Relaxed structures from a DFT study of a free-standing (010) film of 8 cation layers cut from polar orthorhombic (Pca21) HfO2; polar axis c, with 2 H2O taken up on each face per 26 Å² cell

They can include metastable forms, forms that only their symmetry keeps from distorting, and reference structures, such as a clean host or a free molecule. Many lattices were held, and may come from another functional. Learned potentials proposed many of the starting structures, and made any amorphous part.

A film (8 H, 16 Hf and 36 O atoms), relaxed in r2SCAN+rVV10:
60
Lattice="5.0381 0 0 0 5.2247 0 0 0 35.4" pbc="T T F"
H 4.805 3.629 6.988
H 2.286 4.208 6.987
O 3.939 3.252 7.231
O 1.42 4.584 7.231
H 4.132 0.441 7.257
H 1.611 2.174 7.258
O 4.275 0.628 8.189
O 1.756 1.984 8.189
Hf 1.171 0.144 9.046
Hf 3.69 2.468 9.046
O 4.99 3.844 9.97
O 2.471 3.993 9.97
O 2.446 1.268 10.412
O 4.965 1.344 10.412
Hf 1.221 2.779 11.346
Hf 3.74 5.058 11.346
O 3.086 3.28 12.301
O 0.567 4.556 12.301
O 3.09 0.67 13.074
O 0.571 1.942 13.074
Hf 1.233 0.173 14.031
Hf 3.752 2.439 14.032
O 5.01 3.848 14.984
O 2.491 3.989 14.984
O 5.009 1.234 15.403
O 2.49 1.378 15.403
Hf 1.231 2.785 16.357
Hf 3.75 5.052 16.356
O 3.07 3.295 17.331
O 0.55 4.542 17.331
O 3.07 0.682 18.069
O 0.551 1.93 18.069
Hf 1.231 0.172 19.044
Hf 3.75 2.44 19.044
O 5.009 3.846 19.997
O 2.49 3.991 19.997
O 5.011 1.236 20.416
O 2.492 1.377 20.416
Hf 1.233 2.785 21.369
Hf 3.752 5.052 21.369
O 3.089 3.283 22.326
O 0.57 4.554 22.327
O 3.085 0.668 23.099
O 0.566 1.944 23.099
Hf 1.219 0.166 24.055
Hf 3.739 2.446 24.055
O 2.444 3.88 24.988
O 4.963 3.957 24.988
O 4.989 1.232 25.431
O 2.47 1.381 25.43
Hf 1.17 2.757 26.354
Hf 3.688 5.081 26.354
O 4.274 3.241 27.211
O 1.754 4.596 27.21
H 4.131 3.054 28.144
H 1.609 4.789 28.141
O 3.938 0.64 28.169
O 1.419 1.971 28.169
H 4.803 1.017 28.413
H 2.285 1.596 28.413

A film (8 H, 16 Hf and 36 O atoms), relaxed in r2SCAN+rVV10:
60
Lattice="5.0381 0 0 0 5.2247 0 0 0 35.5" pbc="T T F"
H 4.803 3.629 6.992
H 2.284 4.208 6.992
O 3.937 3.253 7.236
O 1.418 4.584 7.236
H 4.128 0.438 7.263
H 1.608 2.176 7.263
O 4.272 0.629 8.194
O 1.753 1.984 8.194
Hf 1.169 0.144 9.05
Hf 3.688 2.468 9.051
O 4.988 3.844 9.974
O 2.469 3.993 9.974
O 2.443 1.268 10.417
O 4.963 1.345 10.416
Hf 1.219 2.779 11.349
Hf 3.738 5.059 11.349
O 3.084 3.281 12.305
O 0.565 4.557 12.305
O 3.088 0.671 13.077
O 0.569 1.942 13.077
Hf 1.231 0.173 14.034
Hf 3.75 2.44 14.035
O 5.009 3.848 14.987
O 2.49 3.99 14.987
O 5.007 1.234 15.406
O 2.488 1.379 15.406
Hf 1.229 2.785 16.359
Hf 3.748 5.053 16.359
O 3.068 3.296 17.333
O 0.549 4.543 17.333
O 3.068 0.683 18.071
O 0.548 1.93 18.071
Hf 1.229 0.173 19.045
Hf 3.748 2.441 19.046
O 5.007 3.847 19.999
O 2.488 3.992 19.999
O 5.008 1.236 20.417
O 2.489 1.378 20.417
Hf 1.23 2.786 21.37
Hf 3.749 5.053 21.37
O 3.085 3.285 22.329
O 0.565 4.554 22.33
O 3.082 0.67 23.099
O 0.563 1.944 23.099
Hf 1.218 0.166 24.056
Hf 3.737 2.449 24.056
O 2.447 3.889 24.993
O 4.966 3.951 24.993
O 4.988 1.231 25.429
O 2.469 1.384 25.429
Hf 1.16 2.755 26.356
Hf 3.679 5.084 26.356
O 4.246 3.24 27.204
O 1.727 4.599 27.203
H 4.068 3.04 28.126
H 1.548 4.801 28.126
O 4.007 0.631 28.173
O 1.488 1.984 28.173
H 3.213 1.085 28.508
H 0.694 1.53 28.508

A film (8 H, 16 Hf and 36 O atoms), relaxed in r2SCAN+rVV10:
60
Lattice="5.0381 0 0 0 5.2247 0 0 0 35.4" pbc="T T F"
H 4.802 3.627 6.982
H 2.283 4.207 6.982
O 3.937 3.25 7.226
O 1.418 4.583 7.226
H 4.129 0.438 7.252
H 1.609 2.172 7.253
O 4.272 0.627 8.185
O 1.753 1.982 8.185
Hf 1.169 0.142 9.041
Hf 3.688 2.466 9.041
O 4.989 3.842 9.964
O 2.469 3.991 9.965
O 2.444 1.266 10.408
O 4.963 1.342 10.408
Hf 1.219 2.777 11.34
Hf 3.738 5.057 11.34
O 3.085 3.278 12.296
O 0.566 4.555 12.296
O 3.09 0.668 13.069
O 0.57 1.939 13.068
Hf 1.233 0.171 14.026
Hf 3.752 2.437 14.026
O 5.011 3.846 14.979
O 2.492 3.987 14.979
O 5.009 1.231 15.398
O 2.49 1.376 15.398
Hf 1.231 2.782 16.352
Hf 3.75 5.05 16.351
O 3.069 3.293 17.327
O 0.55 4.538 17.328
O 3.07 0.681 18.063
O 0.551 1.926 18.063
Hf 1.234 0.169 19.038
Hf 3.753 2.438 19.038
O 5.013 3.841 19.996
O 2.494 3.992 19.996
O 5.014 1.229 20.409
O 2.494 1.378 20.409
Hf 1.234 2.781 21.366
Hf 3.753 5.051 21.366
O 3.076 3.291 22.337
O 0.557 4.541 22.338
O 3.074 0.678 23.082
O 0.554 1.93 23.082
Hf 1.229 0.161 24.054
Hf 3.748 2.447 24.054
O 4.997 3.871 25.009
O 2.478 3.962 25.009
O 5.009 1.257 25.425
O 2.49 1.351 25.425
Hf 1.223 2.749 26.37
Hf 3.742 5.085 26.369
O 3.137 3.258 27.249
O 0.618 4.575 27.248
O 3.478 0.656 28.175
O 0.958 1.952 28.175
H 3.269 3.091 28.186
H 0.753 4.749 28.183
H 2.608 1.025 28.418
H 0.088 1.585 28.418
